Relaxed structures from a DFT study of an adlayer of SiH on Si-terminated ZrSi2(021) (axes c < a < b)

They can include metastable forms and reference structures, such as a clean host or a free molecule. Learned potentials proposed many of the starting structures, and made any amorphous part.

A slab (H10Si46Zr18), relaxed in rev-vdW-DF2 with the first 30 atoms held:
74
Lattice="9.9472 0 0 -3.7619 9.2084 0 0 0 25" pbc="T T F"
Si 2.498 0.55 6
Si 4.559 3.619 6
Si 6.621 6.689 6
Si 7.399 1.712 6.352
Si -0.487 4.781 6.352
Si 1.575 7.851 6.352
Zr 9.669 0.187 7.045
Zr 1.783 3.256 7.045
Zr 3.845 6.326 7.045
Zr 4.782 1.242 7.301
Zr 6.844 4.311 7.301
Zr -1.041 7.381 7.301
Si -0.833 2.787 7.994
Si 1.229 5.856 7.994
Si 3.291 8.926 7.994
Si 2.007 0.879 8.345
Si 4.068 3.949 8.345
Si 6.13 7.018 8.345
Si 5.917 2.707 9.291
Si -1.969 5.777 9.291
Si 0.093 8.846 9.291
Si 8.756 0.8 9.642
Si 0.871 3.869 9.642
Si 2.932 6.939 9.642
Zr 3.141 2.345 10.335
Zr 5.202 5.414 10.335
Zr -2.683 8.484 10.335
Zr 6.14 0.33 10.591
Zr 8.202 3.4 10.591
Zr 0.316 6.469 10.591
Si 2.575 4.948 11.245
Si 0.508 1.899 11.28
Si 4.619 8.011 11.275
Si 5.428 3.013 11.633
Si -2.444 6.1 11.62
Si -0.376 9.174 11.628
Si -0.617 4.868 12.588
Si 1.476 7.966 12.584
Si 7.251 1.789 12.653
Si 2.241 2.986 12.931
Si 4.294 6.051 12.912
Si -3.63 9.112 12.917
Zr 4.503 1.437 13.649
Zr 6.551 4.492 13.566
Zr -1.303 7.562 13.578
Zr 1.671 5.566 13.825
Zr -0.415 2.514 13.949
Zr 3.745 8.586 13.959
Si 1.866 0.906 14.325
Si 6.078 7.093 14.34
Si 3.922 4.026 14.488
Si 1.119 8.175 14.941
Si 6.779 2.203 15.01
Si -0.999 5.056 14.986
Si 8.414 0.94 16.026
Si 1.032 4.156 15.957
Si 2.611 6.666 16.048
Si 5.963 5.114 16.242
Si 0.921 1.848 16.255
Si 3.317 2.493 16.254
Si 4.83 7.282 16.348
Si -1.695 8.116 16.34
Si 4.008 0.242 16.697
Si -1.863 5.88 17.013
H -2.916 8.734 16.974
H 5.491 4.197 17.343
H 0.777 4.476 17.407
H 2.056 6.897 17.432
H 8.124 1.16 17.482
H 3.684 3.085 17.592
H 0.831 1.609 17.732
H 5.111 7.874 17.695
H 4.941 0.222 17.88
H -1.366 5.368 18.34

A slab (H12Si48Zr18), relaxed in rev-vdW-DF2 with the first 30 atoms held:
78
Lattice="9.9472 0 0 -3.7619 9.2084 0 0 0 25" pbc="T T F"
Si 2.498 0.55 6
Si 4.559 3.619 6
Si 6.621 6.689 6
Si 7.399 1.712 6.352
Si -0.487 4.781 6.352
Si 1.575 7.851 6.352
Zr 9.669 0.187 7.045
Zr 1.783 3.256 7.045
Zr 3.845 6.326 7.045
Zr 4.782 1.242 7.301
Zr 6.844 4.311 7.301
Zr -1.041 7.381 7.301
Si -0.833 2.787 7.994
Si 1.229 5.856 7.994
Si 3.291 8.926 7.994
Si 2.007 0.879 8.345
Si 4.068 3.949 8.345
Si 6.13 7.018 8.345
Si 5.917 2.707 9.291
Si -1.969 5.777 9.291
Si 0.093 8.846 9.291
Si 8.756 0.8 9.642
Si 0.871 3.869 9.642
Si 2.932 6.939 9.642
Zr 3.141 2.345 10.335
Zr 5.202 5.414 10.335
Zr -2.683 8.484 10.335
Zr 6.14 0.33 10.591
Zr 8.202 3.4 10.591
Zr 0.316 6.469 10.591
Si 0.492 1.884 11.277
Si 2.566 4.963 11.273
Si 4.621 8.018 11.253
Si 5.467 2.991 11.62
Si -2.429 6.08 11.593
Si -0.383 9.148 11.615
Si -0.598 4.875 12.62
Si 1.436 7.929 12.602
Si 7.23 1.851 12.738
Si 2.234 2.991 12.936
Si 4.314 6.037 12.947
Si -3.653 9.109 12.907
Zr 6.611 4.492 13.511
Zr -1.386 7.559 13.53
Zr 4.509 1.391 13.584
Zr 3.724 8.63 13.879
Zr -0.363 2.543 13.983
Zr 1.703 5.601 13.962
Si 1.879 0.9 14.279
Si 4.033 3.968 14.365
Si 5.972 7.018 14.563
Si -1.146 5.279 15.061
Si 0.841 8.04 15.052
Si 6.097 1.003 15.717
Si 7.281 3.106 15.726
Si 8.494 0.976 15.904
Si 2.923 7.267 16.011
Si 0.718 4.195 16.06
Si 3.673 1.944 16.217
Si -2.144 7.994 16.235
Si 1.289 1.96 16.281
Si 3.22 4.965 16.283
Si 5.365 6.007 16.667
H -3.34 8.714 16.8
Si -0.144 8.941 17.032
H 5.851 0.614 17.157
H 4.389 2.729 17.297
Si -1.579 5.994 17.327
H 8.512 0.826 17.398
H 2.562 7.512 17.45
H 0.426 4.364 17.521
H 0.842 1.502 17.631
Si 6.759 4.357 17.622
H 2.902 4.54 17.687
H 5.201 7.053 17.752
H -0.488 6.186 18.339
H 0.333 8.608 18.423
H 6.411 3.837 18.988

A slab (H12Si48Zr18), relaxed in rev-vdW-DF2 with the first 30 atoms held:
78
Lattice="9.9472 0 0 -3.7619 9.2084 0 0 0 25" pbc="T T F"
Si 2.498 0.55 6
Si 4.559 3.619 6
Si 6.621 6.689 6
Si 7.399 1.712 6.352
Si -0.487 4.781 6.352
Si 1.575 7.851 6.352
Zr 9.669 0.187 7.045
Zr 1.783 3.256 7.045
Zr 3.845 6.326 7.045
Zr 4.782 1.242 7.301
Zr 6.844 4.311 7.301
Zr -1.041 7.381 7.301
Si -0.833 2.787 7.994
Si 1.229 5.856 7.994
Si 3.291 8.926 7.994
Si 2.007 0.879 8.345
Si 4.068 3.949 8.345
Si 6.13 7.018 8.345
Si 5.917 2.707 9.291
Si -1.969 5.777 9.291
Si 0.093 8.846 9.291
Si 8.756 0.8 9.642
Si 0.871 3.869 9.642
Si 2.932 6.939 9.642
Zr 3.141 2.345 10.335
Zr 5.202 5.414 10.335
Zr -2.683 8.484 10.335
Zr 6.14 0.33 10.591
Zr 8.202 3.4 10.591
Zr 0.316 6.469 10.591
Si 0.512 1.884 11.252
Si 2.554 4.956 11.263
Si 4.627 8.038 11.284
Si 5.459 3.029 11.59
Si -2.439 6.098 11.626
Si -0.342 9.118 11.613
Si 7.255 1.797 12.609
Si -0.602 4.872 12.575
Si 1.416 7.947 12.758
Si 4.228 6.016 12.933
Si -3.588 9.133 12.943
Si 2.222 2.906 12.955
Zr 4.551 1.403 13.472
Zr 6.533 4.499 13.541
Zr -1.297 7.579 13.611
Zr -0.422 2.522 13.843
Zr 1.656 5.478 13.975
Zr 3.761 8.685 13.977
Si 6.009 7.073 14.291
Si 4.007 3.941 14.391
Si 1.959 0.974 14.531
Si -1.15 5.057 14.991
Si 6.76 2.146 15.083
Si 5.149 0.037 15.668
Si 0.26 7.077 15.777
Si 2.641 7.187 15.921
Si 8.818 1.26 16.04
Si 0.438 3.664 16.067
Si 5.708 4.861 16.223
Si -2.228 7.993 16.23
Si 2.708 4.107 16.313
Si 5.362 8.19 16.291
Si 2.414 1.763 16.721
H 4.629 5.78 16.732
Si -2.231 5.757 16.999
H 0.034 6.718 17.225
Si 6.015 2.812 17.297
H 2.688 7.103 17.417
H -1.589 8.72 17.401
H 8.579 1.549 17.493
H 0.018 3.909 17.487
Si 4.482 1.102 17.637
H 1.293 1.629 17.73
H 2.939 4.712 17.662
H 4.939 7.745 17.655
H 7.037 2.892 18.395
H -1.717 5.417 18.375
H 4.436 0.42 18.976

A slab (H12Si48Zr18), relaxed in rev-vdW-DF2 with the first 30 atoms held:
78
Lattice="9.9472 0 0 -3.7619 9.2084 0 0 0 25" pbc="T T F"
Si 2.498 0.55 6
Si 4.559 3.619 6
Si 6.621 6.689 6
Si 7.399 1.712 6.352
Si -0.487 4.781 6.352
Si 1.575 7.851 6.352
Zr 9.669 0.187 7.045
Zr 1.783 3.256 7.045
Zr 3.845 6.326 7.045
Zr 4.782 1.242 7.301
Zr 6.844 4.311 7.301
Zr -1.041 7.381 7.301
Si -0.833 2.787 7.994
Si 1.229 5.856 7.994
Si 3.291 8.926 7.994
Si 2.007 0.879 8.345
Si 4.068 3.949 8.345
Si 6.13 7.018 8.345
Si 5.917 2.707 9.291
Si -1.969 5.777 9.291
Si 0.093 8.846 9.291
Si 8.756 0.8 9.642
Si 0.871 3.869 9.642
Si 2.932 6.939 9.642
Zr 3.141 2.345 10.335
Zr 5.202 5.414 10.335
Zr -2.683 8.484 10.335
Zr 6.14 0.33 10.591
Zr 8.202 3.4 10.591
Zr 0.316 6.469 10.591
Si 0.499 1.887 11.274
Si 2.566 4.971 11.277
Si 4.634 8.037 11.252
Si 5.458 3.034 11.615
Si -2.424 6.086 11.593
Si -0.339 9.155 11.62
Si 7.275 1.811 12.602
Si -0.616 4.848 12.621
Si 1.382 7.954 12.738
Si 2.2 2.939 12.936
Si 4.259 6.076 12.907
Si -3.596 9.07 12.947
Zr 6.55 4.563 13.531
Zr -1.297 7.527 13.509
Zr 4.542 1.438 13.586
Zr 3.729 8.635 13.879
Zr -0.417 2.444 13.963
Zr 1.632 5.513 13.982
Si 4.001 4.059 14.278
Si 1.976 0.904 14.364
Si 6.071 7.165 14.563
Si 6.947 2.316 15.053
Si -1.198 5.207 15.063
Si 5.503 0.116 15.72
Si 0.239 7.438 15.724
Si 2.668 7.116 15.905
Si 8.452 0.682 16.011
Si 0.51 3.892 16.061
Si 3.718 2.008 16.217
Si 5.861 5.108 16.239
Si 0.746 1.281 16.283
Si 2.794 4.206 16.281
Si -3.171 8.112 16.666
H 4.737 5.936 16.8
Si 5.745 2.897 17.032
H 5.767 0.487 17.161
H 3.256 1.057 17.301
Si -2.022 5.343 17.331
H 8.085 0.919 17.45
H 2.814 7.156 17.399
H 0.242 4.087 17.523
H 3.048 4.793 17.632
Si -1.115 7.451 17.624
H 1.02 1.736 17.686
H 5.745 7.869 17.751
H 8.16 4.255 18.339
H 6.233 2.578 18.422
H -0.764 7.98 18.987

A slab (H13Si49Zr18), relaxed in rev-vdW-DF2 with the first 30 atoms held:
80
Lattice="9.9472 0 0 -3.7619 9.2084 0 0 0 25" pbc="T T F"
Si 2.498 0.55 6
Si 4.559 3.619 6
Si 6.621 6.689 6
Si 7.399 1.712 6.352
Si -0.487 4.781 6.352
Si 1.575 7.851 6.352
Zr 9.669 0.187 7.045
Zr 1.783 3.256 7.045
Zr 3.845 6.326 7.045
Zr 4.782 1.242 7.301
Zr 6.844 4.311 7.301
Zr -1.041 7.381 7.301
Si -0.833 2.787 7.994
Si 1.229 5.856 7.994
Si 3.291 8.926 7.994
Si 2.007 0.879 8.345
Si 4.068 3.949 8.345
Si 6.13 7.018 8.345
Si 5.917 2.707 9.291
Si -1.969 5.777 9.291
Si 0.093 8.846 9.291
Si 8.756 0.8 9.642
Si 0.871 3.869 9.642
Si 2.932 6.939 9.642
Zr 3.141 2.345 10.335
Zr 5.202 5.414 10.335
Zr -2.683 8.484 10.335
Zr 6.14 0.33 10.591
Zr 8.202 3.4 10.591
Zr 0.316 6.469 10.591
Si 2.577 4.957 11.247
Si 4.636 8.038 11.233
Si 0.503 1.885 11.268
Si 5.447 3.027 11.637
Si -2.405 6.086 11.598
Si -0.377 9.159 11.631
Si -0.585 4.818 12.604
Si 1.463 7.921 12.564
Si 7.253 1.851 12.659
Si 2.201 2.921 12.924
Si 4.257 6.086 12.899
Si -3.6 9.089 12.932
Zr 4.533 1.413 13.636
Zr 6.539 4.587 13.568
Zr -1.311 7.503 13.598
Zr 3.707 8.641 13.824
Zr 1.703 5.527 13.931
Zr -0.424 2.447 14.033
Si 3.941 4.041 14.326
Si 1.947 0.897 14.406
Si 6.002 7.191 14.465
Si -1.054 5.124 14.949
Si 0.92 7.961 14.925
Si 6.855 2.674 15.318
Si 5.805 0.504 15.879
Si 3.068 6.997 15.85
Si 8.291 0.917 15.968
Si 2.263 3.919 16.193
Si 5.815 5.109 16.215
Si 3.653 2.006 16.252
Si 0.715 0.929 16.354
H 4.402 5.941 16.382
Si -0.965 7.36 16.509
Si -0.169 3.666 16.601
Si 6.097 7.931 16.712
Si 0.759 5.859 16.881
H 3.287 1.044 17.347
Si 5.473 3.11 17.285
H 2.71 7.368 17.262
H 5.713 0.394 17.366
H 8.081 1.088 17.445
H 2.879 4.517 17.448
H 4.777 8.029 17.435
H -0.876 8.575 17.401
Si 7.314 6.192 17.646
H 1.004 1.607 17.662
H -1.082 3.226 17.736
H 1.302 5.922 18.285
H 5.875 2.902 18.72
H 7.181 6.073 19.136

A slab (H13Si49Zr18), relaxed in rev-vdW-DF2 with the first 30 atoms held:
80
Lattice="9.9472 0 0 -3.7619 9.2084 0 0 0 25" pbc="T T F"
Si 2.498 0.55 6
Si 4.559 3.619 6
Si 6.621 6.689 6
Si 7.399 1.712 6.352
Si -0.487 4.781 6.352
Si 1.575 7.851 6.352
Zr 9.669 0.187 7.045
Zr 1.783 3.256 7.045
Zr 3.845 6.326 7.045
Zr 4.782 1.242 7.301
Zr 6.844 4.311 7.301
Zr -1.041 7.381 7.301
Si -0.833 2.787 7.994
Si 1.229 5.856 7.994
Si 3.291 8.926 7.994
Si 2.007 0.879 8.345
Si 4.068 3.949 8.345
Si 6.13 7.018 8.345
Si 5.917 2.707 9.291
Si -1.969 5.777 9.291
Si 0.093 8.846 9.291
Si 8.756 0.8 9.642
Si 0.871 3.869 9.642
Si 2.932 6.939 9.642
Zr 3.141 2.345 10.335
Zr 5.202 5.414 10.335
Zr -2.683 8.484 10.335
Zr 6.14 0.33 10.591
Zr 8.202 3.4 10.591
Zr 0.316 6.469 10.591
Si 4.629 8.032 11.243
Si 0.502 1.894 11.283
Si 2.571 4.974 11.273
Si 5.459 3.027 11.622
Si -2.427 6.085 11.585
Si -0.344 9.151 11.61
Si 7.31 1.815 12.604
Si -0.596 4.845 12.622
Si 1.379 7.939 12.728
Si 4.257 6.051 12.914
Si -3.603 9.079 12.947
Si 2.181 2.951 12.967
Zr 6.572 4.552 13.533
Zr -1.292 7.51 13.482
Zr 4.53 1.41 13.57
Zr 3.713 8.642 13.85
Zr 1.691 5.519 14.029
Zr -0.469 2.474 14.102
Si 4.004 4.016 14.315
Si 1.963 0.904 14.356
Si 6.065 7.154 14.496
Si -1.093 5.137 14.919
Si 6.875 2.246 15.051
Si 1.668 9.183 15.7
Si 0.199 7.238 15.761
Si 2.921 7.099 15.887
Si 8.398 0.607 16.025
Si 3.646 1.819 16.205
Si 5.854 5.015 16.17
Si 0.75 1.127 16.302
Si 2.716 3.969 16.318
H 4.698 5.92 16.578
Si -3.267 8.015 16.635
Si 0.77 5.125 16.938
Si 5.64 2.799 17.006
Si -0.863 3.484 16.966
H 5.726 0.417 17.121
H 3.24 0.789 17.238
H 2.936 7.175 17.386
H 8 0.78 17.458
H 3.402 4.536 17.532
H 1.121 1.67 17.638
Si -1.298 7.218 17.584
Si 7.585 5.125 17.74
H 5.597 7.793 17.671
H -0.749 2.611 18.199
H 1.294 5.712 18.231
H 6.134 2.491 18.399
H -0.81 7.868 18.848
H 7.09 4.872 19.141
